Relaxed structures: Rb2NbBr2I4

In Rb2NbBr2I4, every Nb atom was replaced by V, Ta or W. Each began in the structure of Rb2NbBr2I4, and the atoms and the lattice relaxed within its symmetry.

Rb2VBr2I4 (I4/mmm), spin-polarized, relaxed in PBEsol:
{"group": "I4/mmm", "cell": {"a": 8.083, "c": 9.835}, "sites": [["Br", "4e", 0, 0, 0.2428], ["I", "8h", 0.24, 0.24, 0], ["Rb", "4d", 0, 0.5, 0.25], ["V", "2a", 0, 0, 0]]}

Rb2TaBr2I4 (I4/mmm), relaxed in PBEsol:
{"group": "I4/mmm", "cell": {"a": 8.006, "c": 10.412}, "sites": [["Br", "4e", 0, 0, 0.242], ["I", "8h", 0.2457, 0.2457, 0], ["Rb", "4d", 0, 0.5, 0.25], ["Ta", "2a", 0, 0, 0]]}

Rb2WBr2I4 (I4/mmm), relaxed in PBEsol:
{"group": "I4/mmm", "cell": {"a": 7.881, "c": 10.415}, "sites": [["Br", "4e", 0, 0, 0.2399], ["I", "8h", 0.245, 0.245, 0], ["Rb", "4d", 0, 0.5, 0.25], ["W", "2a", 0, 0, 0]]}
